Relaxed structures: Fm-3m LaS(100) on I-42m Cu2WS4(001)

9 cells of LaS(100) on 5 of Cu2WS4(001), with [01-1] along [120]; the film is strained by −3.0% and −3.0% in the plane and +1.0% along its normal. The learned potential PET-MAD placed the film on the substrate, for up to three pairs of terminations. DFT then relaxed up to 6 Å on each side of the interface, with the rest of the substrate held and the rest of the film rigid, and the same atoms of each slab alone.

The interface (40 Cu, 36 La, 116 S and 20 W atoms), relaxed in r2SCAN+rVV10:
212
Lattice="5.3975 10.7949 0 -10.7949 5.3975 0 0 0 43.2" pbc="T T F"
S -6.807 3.987 6.773
S -1.409 3.987 6.773
S -9.388 6.806 6.773
S -3.991 6.806 6.773
S 1.407 6.806 6.773
S -6.807 9.384 6.773
S -1.409 9.384 6.773
S 3.988 9.385 6.773
S -3.991 12.203 6.773
S 1.407 12.203 6.773
W -2.7 2.698 8.06
Cu 0 2.694 8.075
Cu -8.098 5.398 8.072
Cu -2.701 5.398 8.072
Cu 2.697 5.398 8.072
W -8.097 8.096 8.06
Cu -5.397 8.092 8.075
W -2.7 8.096 8.06
Cu 0 8.092 8.075
W 2.698 8.096 8.06
Cu -2.701 10.795 8.072
Cu 2.697 10.795 8.072
Cu -5.397 13.489 8.075
W -2.7 13.493 8.06
Cu 0 13.489 8.075
S -1.416 1.41 9.358
S -3.988 3.984 9.358
S 1.409 3.984 9.358
S -6.813 6.808 9.358
S -1.416 6.808 9.358
S -3.988 9.381 9.358
S 1.409 9.381 9.358
S -6.813 12.205 9.358
S -1.416 12.205 9.358
S -3.988 14.779 9.358
S -6.686 4.109 11.89
S -1.288 4.11 11.89
S -9.507 6.686 11.89
S -4.109 6.686 11.89
S 1.288 6.686 11.89
S -6.685 9.507 11.89
S -1.288 9.507 11.89
S 4.11 9.507 11.89
S -4.109 12.083 11.89
S 1.288 12.083 11.89
W 0 0 13.179
Cu -5.397 2.699 13.179
Cu 0 2.699 13.179
Cu -8.096 5.397 13.179
W -5.397 5.398 13.179
Cu -2.699 5.397 13.179
W 0 5.398 13.179
Cu 2.699 5.398 13.179
Cu -5.397 8.096 13.179
Cu 0 8.096 13.179
W -5.397 10.795 13.179
Cu -2.699 10.795 13.179
W 0 10.795 13.179
Cu 2.699 10.795 13.179
Cu -5.397 13.494 13.179
S -1.288 1.288 14.468
S -4.109 4.109 14.468
S 1.288 4.11 14.468
S -6.686 6.686 14.468
S -1.288 6.686 14.468
S -4.109 9.507 14.468
S 1.288 9.507 14.468
S -6.685 12.083 14.468
S -1.288 12.083 14.468
S -4.109 14.904 14.468
S -6.808 3.987 16.943
S -1.411 3.987 16.943
S -9.384 6.808 16.943
S -3.987 6.808 16.943
S 1.411 6.808 16.943
S -6.808 9.384 16.943
S -1.411 9.384 16.943
S 3.987 9.384 16.943
S -3.987 12.206 16.943
S 1.411 12.206 16.943
Cu -5.397 2.699 18.231
W -2.699 2.699 18.231
Cu 0 2.699 18.231
Cu -8.096 5.397 18.231
Cu -2.699 5.397 18.231
Cu 2.699 5.398 18.231
W -8.096 8.096 18.231
Cu -5.397 8.096 18.231
W -2.699 8.096 18.231
Cu 0 8.096 18.231
W 2.699 8.096 18.231
Cu -2.699 10.795 18.231
Cu 2.699 10.795 18.231
Cu -5.397 13.494 18.231
W -2.699 13.494 18.231
S -1.411 1.411 19.52
S -3.987 3.987 19.52
S 1.411 3.987 19.52
S -6.808 6.808 19.52
S -1.411 6.808 19.52
S -3.987 9.384 19.52
S 1.411 9.384 19.52
S -6.808 12.206 19.52
S -1.411 12.206 19.52
S -3.987 14.782 19.52
S -4.118 6.64 21.769
S -6.825 4.045 22.018
S -1.306 4.049 21.951
S -9.52 6.717 22.009
S -1.247 9.484 22.001
S 4.1 9.49 22.044
S -6.66 9.607 21.967
S -4.078 12.131 22.007
S 1.31 12.14 22.047
S 1.309 6.739 22.091
Cu -5.3 8.127 23.035
Cu -2.775 5.334 23.117
W -5.469 5.462 23.088
W -0.036 5.363 23.229
Cu -2.648 10.836 23.214
W 0.004 0.007 23.297
Cu -5.445 2.733 23.281
Cu -0.01 2.689 23.299
Cu -8.112 5.513 23.311
Cu -8.088 10.786 23.32
W -5.332 10.814 23.299
W 0.013 10.808 23.27
Cu 2.702 10.804 23.301
Cu -5.368 13.506 23.303
Cu -0.042 8.088 23.39
S -6.611 6.965 24.516
S -3.92 9.376 24.459
S -1.336 1.338 24.613
S 1.322 4.053 24.624
S -1.49 6.596 24.575
S 1.335 9.505 24.642
S -6.715 12.138 24.598
S -4.021 14.873 24.596
S -4.265 4.211 24.657
S -1.326 12.096 24.681
La -4.167 6.704 26.177
La -0.476 4.984 26.731
La -7.715 8.508 26.897
La -2.339 10.356 26.912
La -5.857 3.129 27.015
La -9.511 4.953 27.339
La -2.303 1.337 27.363
La 1.251 8.546 27.363
La -5.868 12.099 27.352
S 2.175 5.824 27.542
S -1.51 7.676 27.547
S -5.025 9.332 27.547
S 3.979 9.416 27.504
S -3.168 13.025 27.532
S 0.41 2.277 27.552
S -3.133 4.105 27.586
S -6.737 5.815 27.558
S 0.368 11.255 27.598
S -5.895 3.151 30.185
S -0.503 4.954 30.247
S -7.7 8.536 30.183
S -2.314 10.342 30.196
S -2.304 1.351 30.299
S -9.496 4.945 30.293
S 1.281 8.536 30.298
S -5.903 12.134 30.302
S -4.109 6.74 30.37
La 0.401 2.264 30.47
La -3.196 4.068 30.467
La -6.784 5.85 30.465
La 2.185 5.828 30.472
La -1.436 7.639 30.456
La -5.003 9.416 30.458
La 3.989 9.437 30.463
La 0.38 11.248 30.491
La -3.192 13.034 30.467
La -2.305 1.347 33.336
S 0.393 2.247 33.33
La -5.903 3.147 33.336
S -3.205 4.046 33.33
La -9.502 4.946 33.336
La -0.506 4.946 33.336
S -6.804 5.846 33.33
S 2.192 5.846 33.33
La -4.104 6.745 33.336
S -1.406 7.645 33.33
La -7.702 8.544 33.336
La 1.293 8.544 33.336
S -5.005 9.444 33.33
S 3.991 9.444 33.33
La -2.305 10.343 33.336
S 0.393 11.243 33.33
La -5.903 12.143 33.336
S -3.205 13.042 33.33
La 0.393 2.248 36.167
La -3.205 4.047 36.167
La -6.803 5.846 36.167
La 2.192 5.846 36.167
La -1.406 7.646 36.167
La -5.004 9.445 36.167
La 3.991 9.445 36.167
La 0.393 11.244 36.167
La -3.205 13.043 36.167
S -2.305 1.348 36.434
S -5.903 3.147 36.434
S -9.502 4.947 36.434
S -0.506 4.947 36.434
S -4.104 6.746 36.434
S -7.702 8.545 36.434
S 1.294 8.545 36.434
S -2.305 10.344 36.434
S -5.903 12.143 36.434

The strained slab of Fm-3m LaS(100) alone (36 La and 36 S atoms), relaxed in r2SCAN+rVV10:
72
Lattice="5.3975 10.7949 0 -10.7949 5.3975 0 0 0 22.4" pbc="T T F"
S 0.39 2.275 6.65
S -3.209 4.074 6.65
S -6.807 5.873 6.65
S 2.189 5.873 6.65
S -1.41 7.672 6.65
S -5.008 9.471 6.65
S 3.988 9.471 6.649
S 0.39 11.271 6.65
S -3.209 13.07 6.649
La -2.309 1.375 6.937
La -5.908 3.174 6.937
La -9.506 4.973 6.937
La -0.51 4.973 6.937
La -4.108 6.773 6.937
La -7.707 8.572 6.937
La 1.289 8.572 6.937
La -2.309 10.371 6.937
La -5.908 12.17 6.937
La 0.39 2.273 9.719
La -3.209 4.072 9.719
La -6.807 5.871 9.719
La 2.189 5.871 9.719
La -1.409 7.67 9.719
La -5.008 9.47 9.719
La 3.988 9.47 9.719
La 0.39 11.269 9.719
La -3.209 13.068 9.719
S -2.309 1.373 9.757
S -5.907 3.173 9.757
S -9.506 4.972 9.757
S -0.51 4.972 9.757
S -4.108 6.771 9.757
S -7.706 8.57 9.757
S 1.289 8.57 9.757
S -2.309 10.369 9.757
S -5.907 12.168 9.757
La -2.308 1.371 12.671
S 0.39 2.271 12.665
La -5.906 3.17 12.671
S -3.208 4.07 12.665
La -9.505 4.969 12.671
La -0.509 4.969 12.671
S -6.807 5.869 12.665
S 2.189 5.869 12.665
La -4.107 6.768 12.671
S -1.409 7.668 12.665
La -7.705 8.567 12.671
La 1.29 8.567 12.671
S -5.008 9.467 12.665
S 3.988 9.467 12.665
La -2.308 10.367 12.671
S 0.39 11.266 12.665
La -5.906 12.166 12.671
S -3.208 13.066 12.665
La 0.39 2.271 15.501
La -3.208 4.071 15.501
La -6.806 5.87 15.501
La 2.189 5.87 15.501
La -1.409 7.669 15.501
La -5.007 9.468 15.501
La 3.988 9.468 15.501
La 0.39 11.267 15.501
La -3.208 13.066 15.501
S -2.308 1.372 15.768
S -5.906 3.171 15.768
S -9.505 4.97 15.768
S -0.509 4.97 15.768
S -4.107 6.769 15.768
S -7.705 8.568 15.768
S 1.291 8.568 15.768
S -2.308 10.367 15.768
S -5.906 12.167 15.768
